Relaxed crystal structures

NiTi2Te4 (C2/m), relaxed in r2SCAN+rVV10:
{"group": "I2/m", "cell": {"a": 6.651, "b": 3.842, "c": 12.487, "beta": 90.69}, "sites": [["Ni", "2a", 0, 0, 0], ["Ti", "4i", 0.9848, 0, 0.2506], ["Te", "4i", 0.3346, 0, 0.3792], ["Te", "4i", 0.3377, 0, 0.8873]]}

PtTi2Te4 (C2/m), relaxed in r2SCAN+rVV10:
{"group": "I2/m", "cell": {"a": 6.914, "b": 3.856, "c": 12.509, "beta": 92.14}, "sites": [["Pt", "2a", 0, 0, 0], ["Ti", "4i", 0.953, 0, 0.2542], ["Te", "4i", 0.3372, 0, 0.3618], ["Te", "4i", 0.3422, 0, 0.8939]]}

Ti2Pd (I4/mmm), relaxed in r2SCAN+rVV10:
{"group": "I4/mmm", "cell": {"a": 3.094, "c": 9.89}, "sites": [["Pd", "2a", 0, 0, 0], ["Ti", "4e", 0, 0, 0.3359]]}

Ti3Pt2Bi2 (I4/mmm), relaxed in r2SCAN+rVV10:
{"group": "I4/mmm", "cell": {"a": 3.303, "c": 25.83}, "sites": [["Ti", "2a", 0, 0, 0], ["Ti", "4e", 0, 0, 0.1087], ["Pt", "4e", 0, 0, 0.4438], ["Bi", "4e", 0, 0, 0.3124]]}

Ti3Pt2Pb2 (I4/mmm), no spin, relaxed in r2SCAN+rVV10:
{"group": "I4/mmm", "cell": {"a": 3.346, "c": 24.848}, "sites": [["Ti", "2a", 0, 0, 0], ["Ti", "4e", 0, 0, 0.1072], ["Pt", "4e", 0, 0, 0.4424], ["Pb", "4e", 0, 0, 0.3112]]}

Ti3Hg (Pm-3n), relaxed in r2SCAN+rVV10:
{"group": "Pm-3n", "cell": {"a": 5.151}, "sites": [["Hg", "2a", 0, 0, 0], ["Ti", "6c", 0.25, 0, 0.5]]}

TiHg (P4/nmm), relaxed in r2SCAN+rVV10:
{"group": "P4/nmm", "origin": 2, "cell": {"a": 2.927, "c": 8.719}, "sites": [["Hg", "2c", 0.25, 0.25, 0.1395], ["Ti", "2c", 0.25, 0.25, 0.6113]]}

Ti4Re2Hg (P4/nmm), relaxed in r2SCAN+rVV10:
{"group": "P4/nmm", "origin": 2, "cell": {"a": 3.157, "c": 23.082}, "sites": [["Hg", "2c", 0.25, 0.25, 0.0448], ["Ti", "2c", 0.25, 0.25, 0.8731], ["Re", "2c", 0.25, 0.25, 0.1887], ["Ti", "2c", 0.25, 0.25, 0.7478], ["Ti", "2c", 0.25, 0.25, 0.333], ["Re", "2c", 0.25, 0.25, 0.6042], ["Ti", "2c", 0.25, 0.25, 0.4592]]}

Ti4Re3HgBi (I4mm), relaxed in r2SCAN+rVV10:
{"group": "I4mm", "cell": {"a": 3.147, "c": 32.336}, "sites": [["Re", "2a", 0, 0, 0], ["Ti", "2a", 0, 0, 0.5468], ["Ti", "2a", 0, 0, 0.4533], ["Re", "2a", 0, 0, 0.096], ["Re", "2a", 0, 0, 0.9041], ["Ti", "2a", 0, 0, 0.6389], ["Ti", "2a", 0, 0, 0.3621], ["Hg", "2a", 0, 0, 0.1999], ["Bi", "2a", 0, 0, 0.7953]]}

Ti9Mo2Re6Cd2 (I4/mmm), relaxed in r2SCAN+rVV10:
{"group": "I4/mmm", "cell": {"a": 3.125, "c": 61.093}, "sites": [["Ti", "2a", 0, 0, 0], ["Re", "4e", 0, 0, 0.4746], ["Ti", "4e", 0, 0, 0.0498], ["Mo", "4e", 0, 0, 0.4237], ["Ti", "4e", 0, 0, 0.1026], ["Re", "4e", 0, 0, 0.3726], ["Ti", "4e", 0, 0, 0.1524], ["Re", "4e", 0, 0, 0.3213], ["Ti", "4e", 0, 0, 0.2008], ["Cd", "4e", 0, 0, 0.2663]]}
